Relaxed crystal structures

LiGa2AsTe2 (I-4m2), relaxed in r2SCAN+rVV10:
{"group": "I-4m2", "cell": {"a": 4.135, "c": 18.75}, "sites": [["Li", "2a", 0, 0, 0], ["Te", "4f", 0, 0.5, 0.0918], ["Ga", "4e", 0, 0, 0.3228], ["As", "2d", 0, 0.5, 0.75]]}

LiHgGaTe3 (C2221), relaxed in r2SCAN+rVV10:
{"group": "C222_1", "cell": {"a": 18.281, "b": 6.44, "c": 6.338}, "sites": [["Hg", "4a", 0.7386, 0, 0], ["Li", "4a", 0.0798, 0, 0], ["Ga", "4a", 0.4204, 0, 0], ["Te", "8c", 0.8416, 0.2457, 0.2297], ["Te", "4b", 0, 0.7356, 0.25]]}

LiGa4As3Te2 (I-4m2), relaxed in r2SCAN+rVV10:
{"group": "I-4m2", "cell": {"a": 4.072, "c": 30.087}, "sites": [["Li", "2a", 0, 0, 0], ["Te", "4f", 0, 0.5, 0.058], ["Ga", "4e", 0, 0, 0.3882], ["As", "4f", 0, 0.5, 0.6578], ["Ga", "4e", 0, 0, 0.2039], ["As", "2c", 0, 0.5, 0.25]]}

LiInGaAsTe2 (Imm2), relaxed in r2SCAN+rVV10:
{"group": "Imm2", "cell": {"a": 4.282, "b": 4.233, "c": 19.04}, "sites": [["Li", "2a", 0, 0, 0], ["Te", "2b", 0, 0.5, 0.0884], ["Ga", "2a", 0, 0, 0.6701], ["As", "2b", 0, 0.5, 0.7399], ["In", "2a", 0, 0, 0.3203], ["Te", "2b", 0, 0.5, 0.4142]]}

LiGa2AsTe2 (Cmc21), relaxed in r2SCAN+rVV10:
{"group": "Cmc2_1", "cell": {"a": 4.124, "b": 22.8, "c": 6.83}, "sites": [["Li", "4a", 0, 0.0545, 0.49], ["Te", "4a", 0, 0.0625, 0.8834], ["Ga", "4a", 0, 0.6243, 0.9993], ["Te", "4a", 0, 0.621, 0.3798], ["Ga", "4a", 0, 0.7284, 0.51], ["As", "4a", 0, 0.7248, 0.8767]]}

LiGaAlAsTe2 (Cmc21), relaxed in r2SCAN+rVV10:
{"group": "Cmc2_1", "cell": {"a": 4.126, "b": 22.893, "c": 6.828}, "sites": [["Li", "4a", 0, 0.0553, 0.49], ["Te", "4a", 0, 0.0617, 0.8853], ["Al", "4a", 0, 0.6231, 1.0008], ["Te", "4a", 0, 0.6222, 0.3808], ["Ga", "4a", 0, 0.7294, 0.5116], ["As", "4a", 0, 0.7238, 0.8783]]}

Li2Ga3AlAs2Te4 (Cm), relaxed in r2SCAN+rVV10:
{"group": "Cm", "cell": {"a": 22.843, "b": 4.125, "c": 6.83, "beta": 89.79}, "sites": [["Li", "2a", 0.055, 0, 0.49], ["Li", "2a", 0.9452, 0, 0.9875], ["Te", "2a", 0.0624, 0, 0.8844], ["Te", "2a", 0.9382, 0, 0.3814], ["Al", "2a", 0.6237, 0, -0.0002], ["Ga", "2a", 0.3763, 0, 0.4974], ["Te", "2a", 0.6223, 0, 0.3797], ["Te", "2a", 0.3792, 0, 0.8779], ["Ga", "2a", 0.7296, 0, 0.5105], ["Ga", "2a", 0.2719, 0, 0.0083], ["As", "2a", 0.7247, 0, 0.8766], ["As", "2a", 0.276, 0, 0.3754]]}

LiGa2AlAs2Te2 (Pmc21), relaxed in r2SCAN+rVV10:
{"group": "Pmc2_1", "cell": {"a": 4.081, "b": 14.952, "c": 6.735}, "sites": [["Li", "2a", 0, 0.0833, 0.49], ["Te", "2a", 0, 0.0965, 0.8892], ["Al", "2b", 0.5, 0.1919, 0.0054], ["Te", "2b", 0.5, 0.1888, 0.3886], ["Ga", "2b", 0.5, 0.3529, 0.5172], ["As", "2b", 0.5, 0.3466, 0.8855], ["Ga", "2a", 0, 0.4212, 0.0144], ["As", "2a", 0, 0.4255, 0.386]]}

Li2Ga3AsTe4 (Cmc21), relaxed in r2SCAN+rVV10:
{"group": "Cmc2_1", "cell": {"a": 4.163, "b": 38.439, "c": 6.938}, "sites": [["Ga", "4a", 0, 0.0313, 0.4992], ["Te", "4a", 0, 0.0322, 0.8735], ["Li", "4a", 0, 0.5702, 0.993], ["Te", "4a", 0, 0.5673, 0.3816], ["Li", "4a", 0, 0.6359, 0.495], ["Te", "4a", 0, 0.6396, 0.8836], ["Ga", "4a", 0, 0.1759, 0.999], ["Te", "4a", 0, 0.1737, 0.3757], ["Ga", "4a", 0, 0.2372, 0.5087], ["As", "4a", 0, 0.2353, 0.8748]]}

Li2Ga3AlAs2Te4 (Cm), relaxed in r2SCAN:
{"group": "Cm", "cell": {"a": 22.972, "b": 4.144, "c": 6.863, "beta": 89.8}, "sites": [["Li", "2a", 0.055, 0, 0.49], ["Li", "2a", 0.9442, 0, 0.9873], ["Te", "2a", 0.0624, 0, 0.8848], ["Te", "2a", 0.9374, 0, 0.3818], ["Al", "2a", 0.6235, 0, -0.0011], ["Ga", "2a", 0.3755, 0, 0.4964], ["Te", "2a", 0.6221, 0, 0.3778], ["Te", "2a", 0.3782, 0, 0.8763], ["Ga", "2a", 0.7291, 0, 0.509], ["Ga", "2a", 0.2713, 0, 0.0067], ["As", "2a", 0.7241, 0, 0.8753], ["As", "2a", 0.2755, 0, 0.3742]]}

Li2Ga3AlAs2Te4 (P-4m2), relaxed in r2SCAN+rVV10:
{"group": "P-4m2", "cell": {"a": 4.137, "c": 18.775}, "sites": [["Al", "1a", 0, 0, 0], ["Te", "2g", 0, 0.5, 0.0852], ["Li", "2f", 0.5, 0.5, 0.1777], ["Te", "2g", 0, 0.5, 0.7306], ["Ga", "2e", 0, 0, 0.3546], ["As", "2g", 0, 0.5, 0.4273], ["Ga", "1c", 0.5, 0.5, 0.5]]}

Li2Ga3AlAs2Te4 (Cm), relaxed in r2SCAN+rVV10:
{"group": "Cm", "cell": {"a": 22.74, "b": 4.008, "c": 6.832, "beta": 89.88}, "sites": [["Li", "2a", 0.5, 0, 0.13], ["Li", "2a", 0.5376, 0, 0.6275], ["Te", "2a", 0.0762, 0, 0.9193], ["Te", "2a", 0.9623, 0, 0.4186], ["Al", "2a", 0.6434, 0, 0.0419], ["Ga", "2a", 0.3939, 0, 0.5422], ["Te", "2a", 0.6395, 0, 0.4154], ["Te", "2a", 0.3996, 0, 0.9157], ["Ga", "2a", 0.7465, 0, 0.5423], ["Ga", "2a", 0.2924, 0, 0.0398], ["As", "2a", 0.7427, 0, 0.9075], ["As", "2a", 0.2955, 0, 0.4064]]}
